Relaxed point defects in SiC (P63mc)

Each is one defect in a periodic cell, named by the atoms that it adds and removes. Nearby atoms may have rearranged, and its site needn't be the most stable one. Unless it was free, the lattice is the bulk crystal's, which may come from another functional.

Rh in place of one Si atom (C54RhSi53, charge -1, atomic moments summing to 1.2 μB), relaxed in r2SCAN:
108
Lattice="9.2355 0 0 4.6177 7.9982 0 0 0 15.1058" pbc="T T T"
Si 6.161 0.001 0.003
Si 7.692 7.995 -0.001
C 9.255 1.787 0.438
C 3.082 1.779 0.618
C 6.167 1.783 0.626
C 4.617 4.442 0.623
C 7.693 4.447 0.618
C 10.778 4.445 0.617
C 6.159 7.102 0.618
C 9.238 7.111 0.626
C 12.323 7.113 0.625
Si 3.075 1.77 2.509
Si 6.158 1.789 2.519
Rh 9.227 1.769 2.509
Si 4.61 4.439 2.516
Si 10.762 4.448 2.51
Si 7.694 4.457 2.514
Si 6.164 7.098 2.514
Si 9.229 7.104 2.518
Si 12.323 7.103 2.519
C 4.62 0.887 3.147
C 3.07 3.553 3.134
C 6.153 3.565 3.14
C 4.622 6.213 3.141
C 7.696 6.222 3.141
C 10.775 6.225 3.147
C 1.641 0.789 3.19
C 7.597 0.827 3.226
C 9.204 3.7 3.189
Si 1.543 0.882 5.036
Si 4.62 0.888 5.038
Si 3.073 3.553 5.024
Si 6.161 3.559 5.027
Si 9.229 3.566 5.031
Si 4.621 6.225 5.027
Si 7.703 6.227 5.027
Si 10.774 6.228 5.037
Si 7.693 0.889 5.06
C 0.005 0 5.668
C 3.094 0.002 5.68
C 6.151 0.001 5.686
C 4.621 2.674 5.656
C 7.697 2.675 5.668
C 10.775 2.67 5.656
C 3.083 5.336 5.655
C 6.164 5.339 5.657
C 9.242 5.349 5.68
Si 1.541 2.669 7.544
Si 4.62 2.67 7.548
Si 3.081 5.335 7.548
Si 6.162 5.337 7.548
Si 0.005 0.002 7.551
Si 3.086 0.001 7.557
Si 6.155 0.001 7.561
Si 7.698 2.672 7.551
Si 9.24 5.341 7.556
C 1.541 0.891 8.184
C 4.619 0.894 8.19
C 7.698 0.891 8.184
C 3.078 3.556 8.18
C 6.156 3.558 8.184
C 9.237 3.557 8.183
C 4.619 6.221 8.183
C 7.696 6.221 8.189
C 10.779 6.222 8.191
Si 1.539 0.889 10.068
Si 4.617 0.889 10.069
Si 7.696 0.889 10.069
Si 3.078 3.553 10.066
Si 6.155 3.554 10.069
Si 9.236 3.554 10.068
Si 4.617 6.219 10.068
Si 7.696 6.22 10.069
Si 10.774 6.22 10.07
C 3.079 1.773 10.69
C 6.152 1.774 10.691
C 9.234 1.775 10.693
C 4.614 4.441 10.696
C 7.693 4.443 10.69
C 10.773 4.444 10.689
C 6.156 7.106 10.69
C 9.233 7.108 10.696
C 12.31 7.106 10.69
Si 3.079 1.774 12.577
Si 6.153 1.776 12.58
Si 9.233 1.774 12.59
Si 4.614 4.439 12.585
Si 7.69 4.44 12.578
Si 10.774 4.442 12.576
Si 6.152 7.103 12.578
Si 9.233 7.105 12.587
Si 12.311 7.104 12.578
C 1.549 2.669 13.175
C 4.613 2.659 13.205
C 7.679 2.667 13.181
C 6.15 5.325 13.202
C 9.229 5.324 13.204
C 12.308 5.327 13.205
C 4.612 7.977 13.181
C 7.689 7.991 13.205
C 10.77 7.993 13.207
Si 0.01 0.002 15.087
Si 1.545 2.669 15.072
Si 4.62 2.66 15.104
Si 7.705 2.672 15.085
Si 6.157 5.33 15.099
Si 9.232 5.328 15.104
Si 12.311 5.334 15.104

Rh in place of one Si atom (C54RhSi53, charge +1), loosely relaxed in r2SCAN:
108
Lattice="9.2355 0 0 4.6177 7.9982 0 0 0 15.1058" pbc="T T T"
C 9.231 1.773 0.531
C 3.078 1.777 0.618
C 6.151 1.777 0.618
C 4.616 4.442 0.622
C 7.694 4.443 0.623
C 10.774 4.442 0.619
C 6.157 7.106 0.623
C 9.234 7.108 0.624
C 12.31 7.103 0.618
Si 3.103 1.804 2.495
Si 6.125 1.803 2.492
Rh 9.223 1.768 2.52
Si 4.622 4.448 2.509
Si 7.675 4.464 2.504
Si 10.808 4.453 2.497
Si 6.165 7.081 2.503
Si 9.232 7.107 2.505
Si 12.317 7.07 2.493
C 4.617 0.884 3.149
C 3.09 3.563 3.141
C 6.16 3.562 3.14
C 4.624 6.224 3.14
C 7.703 6.225 3.148
C 10.769 6.224 3.148
C 7.606 0.839 3.176
C 1.625 0.85 3.176
C 9.244 3.647 3.176
Si 4.622 0.896 5.044
Si 3.088 3.562 5.036
Si 6.161 3.561 5.036
Si 4.624 6.224 5.036
Si 7.699 6.224 5.039
Si 10.782 6.224 5.043
Si 1.55 0.895 5.074
Si 7.694 0.89 5.077
Si 9.243 3.562 5.074
C 0.008 0.007 5.659
C 3.093 0.002 5.666
C 6.157 0.002 5.669
C 1.551 2.676 5.663
C 4.627 2.674 5.658
C 7.703 2.674 5.661
C 3.088 5.34 5.657
C 6.165 5.339 5.657
C 9.242 5.347 5.665
Si 0.005 0.002 7.56
Si 3.085 0.002 7.564
Si 6.159 0.002 7.565
Si 1.547 2.672 7.562
Si 4.623 2.671 7.557
Si 7.698 2.672 7.561
Si 3.084 5.337 7.557
Si 6.162 5.337 7.556
Si 9.239 5.338 7.564
C 1.541 0.891 8.181
C 4.619 0.892 8.184
C 7.699 0.891 8.18
C 3.082 3.558 8.182
C 6.159 3.558 8.182
C 9.238 3.557 8.181
C 4.621 6.223 8.181
C 7.698 6.222 8.186
C 10.778 6.222 8.185
Si 1.539 0.888 10.069
Si 4.616 0.889 10.071
Si 7.694 0.888 10.069
Si 3.079 3.555 10.071
Si 6.154 3.555 10.07
Si 9.234 3.554 10.07
Si 4.617 6.218 10.07
Si 7.695 6.22 10.072
Si 10.774 6.219 10.072
C 3.075 1.775 10.693
C 6.154 1.775 10.693
C 9.232 1.774 10.69
C 4.615 4.441 10.695
C 7.693 4.44 10.693
C 10.771 4.44 10.692
C 6.153 7.107 10.693
C 9.232 7.107 10.695
C 12.311 7.107 10.692
Si 3.076 1.771 12.575
Si 6.147 1.772 12.576
Si 9.23 1.772 12.574
Si 4.612 4.438 12.578
Si 7.69 4.443 12.576
Si 10.769 4.442 12.575
Si 6.155 7.102 12.576
Si 9.23 7.104 12.581
Si 12.304 7.101 12.575
C 4.608 2.659 13.203
C 7.687 2.661 13.193
C 10.767 2.66 13.193
C 6.148 5.325 13.206
C 9.227 5.323 13.205
C 12.306 5.324 13.203
C 7.688 7.991 13.205
C 10.767 7.992 13.204
C 13.845 7.988 13.193
Si 1.56 2.677 15.077
Si 4.612 2.665 15.087
Si 7.663 2.68 15.078
Si 3.076 5.325 15.088
Si 6.152 5.327 15.091
Si 9.231 5.33 15.093
Si 4.614 7.96 15.079
Si 7.694 7.994 15.093
Si 10.768 7.994 15.092

Rh in place of one Si atom (C54RhSi53, charge -3), relaxed in r2SCAN:
108
Lattice="9.2355 0 0 4.6177 7.9982 0 0 0 15.1058" pbc="T T T"
Si 0.019 0.021 0.024
Si 6.163 0.001 0.02
Si 4.623 2.654 0.013
Si 7.727 2.67 0.018
Si 6.157 5.329 -0.001
Si 9.228 5.325 0.008
Si 12.307 5.339 0.013
Si 7.689 7.991 0.008
C 9.281 1.802 0.386
C 3.087 1.775 0.612
C 6.17 1.783 0.634
C 4.613 4.439 0.623
C 10.778 4.45 0.611
C 7.685 4.455 0.613
C 6.163 7.091 0.612
C 9.238 7.109 0.628
C 12.324 7.115 0.633
Si 3.047 1.744 2.509
Si 6.18 1.783 2.54
Rh 9.207 1.758 2.49
Si 4.594 4.43 2.524
Si 7.691 4.442 2.514
Si 10.726 4.435 2.51
Si 6.148 7.105 2.512
Si 9.221 7.098 2.526
Si 12.331 7.128 2.539
C 4.616 0.889 3.144
C 3.05 3.541 3.126
C 6.137 3.566 3.142
C 4.615 6.199 3.143
C 7.685 6.217 3.131
C 10.775 6.22 3.143
C 1.64 0.752 3.177
C 9.17 3.716 3.179
C 7.58 0.82 3.268
Si 1.515 0.876 4.994
Si 4.615 0.883 5.031
Si 3.059 3.547 5.012
Si 9.209 3.547 4.993
Si 6.154 3.557 5.02
Si 4.615 6.223 5.019
Si 7.699 6.226 5.01
Si 10.765 6.228 5.029
Si 7.693 0.891 5.05
C 3.084 0.004 5.68
C 4.612 2.671 5.658
C 7.683 2.676 5.68
C 10.763 2.665 5.652
C 6.159 5.338 5.659
C 9.238 5.344 5.681
C 12.311 5.331 5.657
C 4.615 7.989 5.679
C 10.759 7.995 5.701
Si 4.614 2.666 7.544
Si 7.692 2.671 7.548
Si 10.766 2.664 7.53
Si 6.157 5.335 7.544
Si 9.235 5.34 7.545
Si 12.309 5.332 7.544
Si 4.617 7.996 7.548
Si 7.699 7.997 7.545
Si 10.762 7.994 7.559
C 1.535 0.888 8.188
C 4.612 0.891 8.198
C 7.691 0.887 8.193
C 3.07 3.552 8.182
C 6.149 3.555 8.19
C 9.231 3.554 8.188
C 4.613 6.216 8.19
C 7.691 6.219 8.191
C 10.773 6.217 8.198
Si 1.534 0.886 10.071
Si 4.611 0.885 10.074
Si 7.694 0.887 10.075
Si 3.07 3.549 10.069
Si 9.231 3.549 10.071
Si 6.15 3.551 10.074
Si 4.612 6.216 10.073
Si 7.691 6.217 10.07
Si 10.77 6.217 10.073
C 3.075 1.769 10.691
C 6.147 1.77 10.696
C 9.23 1.772 10.707
C 4.608 4.436 10.701
C 7.688 4.44 10.694
C 10.767 4.443 10.691
C 6.151 7.102 10.694
C 9.229 7.104 10.7
C 12.304 7.103 10.697
Si 3.079 1.777 12.581
Si 6.153 1.776 12.59
Si 9.233 1.771 12.624
Si 4.609 4.435 12.594
Si 7.683 4.431 12.588
Si 10.777 4.44 12.582
Si 6.142 7.1 12.589
Si 9.229 7.102 12.595
Si 12.313 7.102 12.59
C 1.561 2.675 13.169
C 4.612 2.656 13.209
C 7.67 2.665 13.19
C 6.145 5.321 13.2
C 9.226 5.32 13.204
C 12.306 5.326 13.209
C 4.607 7.967 13.192
C 7.685 7.99 13.204
C 10.767 7.99 13.213
Si 1.546 2.668 15.081

Rh in place of one Si atom (C54RhSi53, charge -2, atomic moments summing to 1.8 μB), relaxed in r2SCAN:
108
Lattice="9.2355 0 0 4.6177 7.9982 0 0 0 15.1058" pbc="T T T"
Si 4.611 2.656 0.003
Si 6.157 5.33 0.004
Si 9.229 5.322 0.007
Si 12.303 5.329 0.004
Si 7.685 7.996 0.007
Si 10.774 7.996 0.007
C 9.23 1.773 0.412
C 3.076 1.778 0.62
C 6.152 1.779 0.621
C 4.614 4.44 0.623
C 7.691 4.441 0.621
C 10.774 4.44 0.619
C 6.152 7.104 0.621
C 9.232 7.107 0.624
C 12.313 7.103 0.621
Si 3.066 1.771 2.521
Si 6.167 1.773 2.522
Rh 9.241 1.782 2.488
Si 4.619 4.444 2.521
Si 7.712 4.444 2.526
Si 10.761 4.437 2.521
Si 6.164 7.123 2.525
Si 9.233 7.108 2.525
Si 12.314 7.12 2.522
C 4.619 0.897 3.139
C 3.084 3.56 3.136
C 6.159 3.561 3.137
C 4.622 6.221 3.138
C 7.696 6.222 3.14
C 10.782 6.219 3.139
C 1.68 0.805 3.206
C 7.562 0.811 3.205
C 9.234 3.72 3.206
Si 1.554 0.889 5.022
Si 4.625 0.889 5.024
Si 7.696 0.89 5.022
Si 3.08 3.557 5.019
Si 6.169 3.558 5.019
Si 9.241 3.571 5.022
Si 4.624 6.233 5.019
Si 7.709 6.23 5.023
Si 10.777 6.231 5.024
C 0.01 0.008 5.662
C 3.1 0.003 5.686
C 6.156 0.003 5.686
C 1.549 2.675 5.663
C 4.627 2.675 5.656
C 7.705 2.674 5.662
C 3.088 5.34 5.656
C 6.167 5.341 5.654
C 9.246 5.353 5.686
Si 0.005 0.005 7.541
Si 1.544 2.671 7.541
Si 4.623 2.67 7.543
Si 7.702 2.671 7.541
Si 3.083 5.338 7.543
Si 6.164 5.338 7.542
Si 3.089 0.001 7.553
Si 6.156 0.002 7.554
Si 9.241 5.343 7.553
C 1.542 0.892 8.185
C 4.62 0.895 8.192
C 7.699 0.891 8.186
C 3.082 3.558 8.183
C 6.16 3.558 8.183
C 9.238 3.557 8.185
C 4.621 6.223 8.182
C 7.697 6.222 8.193
C 10.78 6.222 8.193
Si 1.537 0.888 10.068
Si 4.616 0.888 10.069
Si 7.695 0.888 10.069
Si 3.078 3.554 10.067
Si 6.156 3.553 10.067
Si 9.234 3.553 10.069
Si 4.616 6.22 10.067
Si 7.695 6.22 10.069
Si 10.774 6.22 10.069
C 3.077 1.773 10.691
C 6.15 1.773 10.691
C 9.231 1.774 10.696
C 4.614 4.441 10.697
C 7.692 4.443 10.691
C 10.771 4.443 10.691
C 6.155 7.105 10.691
C 9.232 7.107 10.697
C 12.308 7.105 10.691
Si 3.073 1.775 12.583
Si 6.148 1.776 12.582
Si 9.229 1.771 12.602
Si 4.612 4.438 12.59
Si 7.686 4.437 12.582
Si 10.772 4.437 12.583
Si 6.148 7.101 12.582
Si 9.229 7.103 12.591
Si 12.309 7.1 12.582
C 1.546 2.667 13.18
C 4.607 2.658 13.205
C 7.669 2.668 13.178
C 6.148 5.324 13.205
C 9.226 5.321 13.205
C 12.305 5.323 13.205
C 4.608 7.969 13.177
C 7.685 7.99 13.205
C 10.766 7.991 13.206
Si 9.23 0.001 15.095
Si 7.696 2.658 15.095
Si 10.761 2.657 15.097

Rh in place of one Si atom (C54RhSi53, atomic moments summing to 0.6 μB), relaxed in r2SCAN:
108
Lattice="9.2355 0 0 4.6177 7.9982 0 0 0 15.1058" pbc="T T T"
C 9.219 1.825 0.481
C 3.067 1.786 0.624
C 6.154 1.786 0.62
C 4.614 4.447 0.624
C 7.686 4.46 0.613
C 10.777 4.457 0.613
C 6.148 7.117 0.631
C 9.233 7.115 0.625
C 12.316 7.115 0.625
Si 3.082 1.78 2.512
Si 6.152 1.786 2.504
Rh 9.236 1.761 2.505
Si 4.621 4.435 2.513
Si 7.69 4.458 2.497
Si 10.791 4.452 2.494
Si 6.164 7.084 2.524
Si 9.233 7.103 2.512
Si 12.321 7.076 2.512
C 4.621 0.881 3.149
C 3.081 3.554 3.138
C 6.166 3.555 3.136
C 9.236 3.664 3.15
C 4.624 6.207 3.144
C 7.704 6.217 3.145
C 10.773 6.219 3.146
C 1.63 0.804 3.219
C 7.617 0.813 3.204
Si 4.625 0.886 5.044
Si 3.083 3.552 5.03
Si 6.167 3.552 5.029
Si 9.245 3.552 5.043
Si 4.625 6.216 5.034
Si 7.704 6.22 5.034
Si 10.781 6.22 5.038
Si 1.554 0.872 5.069
Si 7.702 0.872 5.068
C 1.551 2.663 5.66
C 4.628 2.669 5.655
C 7.707 2.663 5.656
C 3.087 5.331 5.657
C 6.168 5.332 5.656
C 9.245 5.337 5.664
C 4.63 7.99 5.673
C 7.721 7.991 5.683
C 10.775 7.993 5.679
Si 1.545 2.668 7.553
Si 4.624 2.668 7.551
Si 7.702 2.668 7.551
Si 3.084 5.332 7.552
Si 6.164 5.333 7.551
Si 9.241 5.334 7.557
Si 4.624 7.994 7.56
Si 7.708 7.996 7.565
Si 10.776 7.997 7.563
C 1.543 0.888 8.183
C 4.621 0.891 8.189
C 7.699 0.888 8.183
C 3.082 3.554 8.181
C 6.161 3.554 8.179
C 9.239 3.554 8.181
C 4.621 6.217 8.184
C 7.699 6.218 8.188
C 10.778 6.219 8.186
Si 1.538 0.89 10.069
Si 4.616 0.89 10.07
Si 7.694 0.89 10.069
Si 3.079 3.555 10.068
Si 6.155 3.555 10.067
Si 9.234 3.556 10.068
Si 4.617 6.219 10.07
Si 7.695 6.221 10.071
Si 10.773 6.221 10.07
C 3.076 1.775 10.691
C 6.151 1.776 10.69
C 9.231 1.777 10.691
C 4.615 4.441 10.695
C 7.692 4.444 10.689
C 10.772 4.444 10.689
C 6.153 7.109 10.692
C 9.232 7.109 10.695
C 12.311 7.109 10.692
Si 3.074 1.777 12.576
Si 6.144 1.778 12.575
Si 9.225 1.784 12.58
Si 4.611 4.443 12.581
Si 7.685 4.449 12.574
Si 10.77 4.448 12.575
Si 6.151 7.11 12.578
Si 9.229 7.11 12.583
Si 12.305 7.11 12.578
C 4.606 2.663 13.206
C 7.672 2.673 13.179
C 10.773 2.67 13.182
C 6.144 5.334 13.204
C 9.225 5.329 13.203
C 12.306 5.332 13.202
C 7.686 7.996 13.208
C 10.765 7.997 13.207
C 13.843 7.996 13.191
Si 3.069 0.004 15.104
Si 6.153 0.005 15.102
Si 9.229 0.002 15.087
Si 4.608 2.667 15.099
Si 7.671 2.693 15.071
Si 10.778 2.689 15.072
Si 6.147 5.341 15.095
Si 9.228 5.337 15.095
Si 12.312 5.338 15.093

Zn in place of one Si atom (C54Si53Zn, charge -1, atomic moments summing to 0.6 μB), loosely relaxed in r2SCAN:
108
Lattice="9.2355 0 0 4.6177 7.9982 0 0 0 15.1058" pbc="T T T"
Si 7.712 2.668 0.006
Si 10.746 2.655 0.004
Si 6.167 5.334 0.005
Si 9.226 5.322 0.001
Si 7.673 7.983 0
C 3.069 1.771 0.623
C 6.155 1.78 0.624
C 4.619 4.436 0.625
C 7.692 4.438 0.627
C 10.772 4.443 0.631
C 9.236 7.104 0.633
C 9.214 1.896 0.681
C 6.249 7.024 0.685
C 12.178 7.024 0.695
Si 3.073 1.773 2.509
Si 6.16 1.776 2.51
Si 9.236 1.792 2.505
Si 4.619 4.444 2.51
Si 7.703 4.446 2.514
Si 10.771 4.443 2.521
Si 6.169 7.101 2.51
Si 9.234 7.106 2.524
Si 12.313 7.107 2.534
C 1.54 0.889 3.144
C 4.62 0.893 3.141
C 7.699 0.894 3.146
C 3.083 3.555 3.142
C 6.161 3.557 3.141
C 4.624 6.22 3.148
C 9.24 3.567 3.17
C 7.709 6.218 3.17
C 10.77 6.218 3.165
Si 1.546 0.893 5.024
Si 4.623 0.893 5.027
Si 7.702 0.895 5.027
Si 3.084 3.558 5.028
Si 6.165 3.56 5.027
Si 9.242 3.566 5.038
Si 4.625 6.224 5.029
Si 7.709 6.222 5.039
Si 10.777 6.223 5.041
C 0.009 0.007 5.654
C 3.088 0.008 5.659
C 6.165 0.009 5.659
C 1.549 2.673 5.659
C 4.627 2.673 5.656
C 7.705 2.674 5.658
C 3.088 5.338 5.659
C 6.167 5.338 5.66
C 9.246 5.34 5.673
Si 0.005 0.004 7.546
Si 3.083 0.004 7.55
Si 1.544 2.67 7.549
Si 7.702 2.671 7.549
Si 3.083 5.335 7.55
Si 6.161 0.004 7.55
Si 4.623 2.671 7.55
Si 6.163 5.335 7.55
Si 9.241 5.336 7.551
C 1.542 0.891 8.176
C 4.62 0.891 8.181
C 7.698 0.891 8.175
C 3.081 3.556 8.182
C 6.16 3.556 8.183
C 9.238 3.56 8.177
C 4.62 6.222 8.175
C 7.702 6.221 8.177
C 10.775 6.221 8.177
Si 1.535 0.886 10.067
Si 4.615 0.886 10.073
Si 7.697 0.886 10.066
Si 3.076 3.553 10.073
Si 6.156 3.554 10.074
Si 9.234 3.555 10.064
Si 4.617 6.221 10.066
Si 7.696 6.219 10.064
Si 10.77 6.217 10.064
C 3.074 1.773 10.696
C 6.153 1.773 10.694
C 9.231 1.787 10.671
C 4.613 4.44 10.695
C 7.694 4.441 10.692
C 10.77 4.44 10.693
C 6.165 7.098 10.671
C 9.231 7.105 10.694
C 12.297 7.098 10.669
Si 3.065 1.768 12.591
Si 6.156 1.774 12.589
Si 9.225 1.752 12.57
Si 4.615 4.441 12.59
Si 7.688 4.436 12.589
Si 10.767 4.434 12.589
Si 6.13 7.108 12.571
Si 9.227 7.103 12.59
Si 12.323 7.111 12.565
C 13.839 7.987 13.061
C 4.606 2.656 13.207
C 7.69 2.658 13.207
C 10.759 2.656 13.208
C 6.149 5.325 13.208
C 9.226 5.323 13.209
C 12.305 5.325 13.203
C 7.682 7.985 13.208
C 10.768 7.99 13.202
Zn 0.036 0.025 15.066
Si 6.154 0.01 15.093
Si 4.609 2.658 15.103
Si 3.082 5.317 15.095

Zn in place of one Si atom (C54Si53Zn, charge +1, atomic moments summing to 0.6 μB), loosely relaxed in r2SCAN:
108
Lattice="9.2355 0 0 4.6177 7.9982 0 0 0 15.1058" pbc="T T T"
C 3.073 1.774 0.629
C 6.153 1.78 0.631
C 4.618 4.432 0.632
C 7.697 4.439 0.637
C 10.758 4.439 0.643
C 9.226 7.092 0.646
C 9.213 1.915 0.676
C 6.266 7.009 0.689
C 12.16 7.01 0.709
Si 3.078 1.776 2.522
Si 6.158 1.778 2.523
Si 9.238 1.778 2.532
Si 4.621 4.441 2.523
Si 7.701 4.444 2.525
Si 10.777 4.439 2.534
Si 6.166 7.104 2.541
Si 9.235 7.113 2.54
Si 12.313 7.106 2.56
C 1.543 0.888 3.147
C 4.621 0.893 3.146
C 3.084 3.554 3.147
C 6.163 3.556 3.146
C 7.696 0.891 3.151
C 9.238 3.566 3.168
C 4.623 6.215 3.155
C 7.713 6.212 3.174
C 10.762 6.211 3.174
Si 1.548 0.893 5.04
Si 4.625 0.894 5.041
Si 7.703 0.894 5.045
Si 3.087 3.558 5.041
Si 6.166 3.56 5.041
Si 4.626 6.223 5.049
Si 9.243 3.561 5.054
Si 7.707 6.223 5.057
Si 10.78 6.223 5.062
C 0.01 0.007 5.658
C 3.09 0.008 5.662
C 6.166 0.009 5.664
C 1.551 2.672 5.661
C 4.629 2.673 5.659
C 7.705 2.673 5.662
C 3.089 5.337 5.664
C 6.168 5.337 5.665
C 9.246 5.338 5.678
Si 0.007 0.005 7.552
Si 3.086 0.006 7.555
Si 6.163 0.006 7.557
Si 1.547 2.671 7.555
Si 4.625 2.671 7.555
Si 7.703 2.672 7.556
Si 3.086 5.335 7.557
Si 6.164 5.335 7.558
Si 9.243 5.337 7.563
C 1.544 0.892 8.179
C 4.623 0.892 8.182
C 7.701 0.892 8.18
C 3.084 3.557 8.182
C 6.162 3.557 8.184
C 9.241 3.559 8.181
C 4.623 6.224 8.181
C 7.702 6.224 8.182
C 10.781 6.225 8.184
Si 1.542 0.891 10.063
Si 4.619 0.89 10.067
Si 7.695 0.892 10.064
Si 3.08 3.555 10.067
Si 6.158 3.555 10.068
Si 9.237 3.562 10.063
Si 4.62 6.217 10.065
Si 7.701 6.219 10.065
Si 10.773 6.22 10.067
C 3.078 1.776 10.693
C 6.155 1.776 10.695
C 9.234 1.785 10.674
C 4.617 4.441 10.696
C 7.695 4.443 10.693
C 10.775 4.444 10.694
C 6.161 7.105 10.68
C 9.235 7.108 10.695
C 12.312 7.107 10.685
Si 3.074 1.774 12.573
Si 6.152 1.779 12.576
Si 9.228 1.788 12.563
Si 4.617 4.437 12.578
Si 7.692 4.44 12.575
Si 10.768 4.441 12.575
Si 6.159 7.096 12.569
Si 9.231 7.102 12.576
Si 12.302 7.101 12.573
C 9.236 0.007 13.071
C 4.609 2.658 13.209
C 7.689 2.664 13.206
C 10.77 2.664 13.204
C 3.075 5.325 13.208
C 6.153 5.323 13.21
C 9.229 5.326 13.208
C 7.691 7.993 13.205
C 10.767 7.996 13.208
Zn 0.03 0.015 15.095
Si 3.067 0.015 15.083
Si 6.151 0.029 15.081
Si 1.543 2.655 15.085
Si 4.613 2.66 15.097
Si 7.692 2.678 15.094
Si 3.093 5.303 15.084
Si 6.166 5.314 15.098
Si 9.226 5.322 15.093

Zn in place of one Si atom (C54Si53Zn, atomic moments summing to 1.2 μB), loosely relaxed in r2SCAN:
108
Lattice="9.2355 0 0 4.6177 7.9982 0 0 0 15.1058" pbc="T T T"
C 9.238 1.783 0.478
C 3.076 1.779 0.619
C 6.158 1.779 0.621
C 4.616 4.442 0.623
C 7.695 4.442 0.622
C 10.775 4.442 0.618
C 6.154 7.109 0.623
C 9.235 7.109 0.623
C 12.316 7.109 0.622
Si 3.077 1.787 2.501
Si 6.153 1.793 2.502
Zn 9.245 1.784 2.483
Si 4.619 4.444 2.51
Si 10.78 4.44 2.502
Si 7.691 4.452 2.51
Si 6.16 7.1 2.511
Si 9.231 7.105 2.509
Si 12.323 7.096 2.504
C 4.619 0.883 3.148
C 3.081 3.557 3.138
C 6.158 3.559 3.141
C 4.621 6.219 3.142
C 7.7 6.223 3.146
C 10.771 6.225 3.148
C 1.663 0.804 3.202
C 7.569 0.812 3.213
C 9.227 3.707 3.198
Si 1.549 0.886 5.049
Si 4.621 0.89 5.041
Si 3.081 3.557 5.029
Si 6.162 3.558 5.031
Si 9.238 3.564 5.047
Si 4.622 6.225 5.032
Si 7.701 6.225 5.035
Si 10.777 6.225 5.04
Si 7.693 0.886 5.059
C 0.007 0.003 5.662
C 1.546 2.672 5.658
C 4.624 2.672 5.655
C 7.701 2.672 5.661
C 3.085 5.337 5.655
C 6.164 5.338 5.657
C 9.242 5.35 5.676
C 7.714 7.997 5.678
C 10.769 7.997 5.68
Si 0.004 0.002 7.555
Si 3.086 0.001 7.563
Si 6.156 0.001 7.564
Si 1.543 2.67 7.552
Si 4.622 2.67 7.551
Si 7.699 2.67 7.555
Si 3.083 5.336 7.551
Si 6.161 5.336 7.553
Si 9.24 5.339 7.562
C 1.542 0.89 8.182
C 4.62 0.893 8.187
C 7.697 0.89 8.183
C 3.081 3.557 8.179
C 6.158 3.557 8.182
C 9.237 3.557 8.182
C 4.619 6.222 8.182
C 7.697 6.221 8.188
C 10.779 6.221 8.188
Si 1.538 0.888 10.07
Si 4.616 0.889 10.07
Si 7.696 0.889 10.071
Si 3.077 3.554 10.068
Si 6.157 3.555 10.07
Si 9.235 3.554 10.07
Si 4.618 6.22 10.069
Si 7.696 6.22 10.071
Si 10.774 6.22 10.071
C 3.077 1.774 10.69
C 6.152 1.774 10.691
C 9.233 1.775 10.692
C 4.614 4.441 10.693
C 7.694 4.443 10.691
C 10.772 4.443 10.69
C 6.156 7.107 10.691
C 9.233 7.108 10.695
C 12.31 7.106 10.691
Si 3.076 1.774 12.576
Si 6.15 1.775 12.577
Si 9.232 1.775 12.585
Si 4.614 4.44 12.582
Si 7.689 4.441 12.578
Si 10.771 4.441 12.576
Si 6.153 7.104 12.578
Si 9.231 7.105 12.583
Si 12.309 7.104 12.578
C 1.543 2.666 13.182
C 4.61 2.659 13.203
C 7.68 2.666 13.185
C 6.15 5.326 13.205
C 9.228 5.325 13.205
C 12.306 5.326 13.203
C 4.611 7.982 13.187
C 7.688 7.992 13.205
C 10.768 7.993 13.205
Si 9.235 0.002 15.087
Si 4.615 2.664 15.095
Si 7.697 2.665 15.083
Si 10.768 2.662 15.076
Si 6.155 5.33 15.098
Si 9.231 5.328 15.099
Si 12.311 5.33 15.095
Si 7.691 7.996 15.099
Si 10.774 7.997 15.099
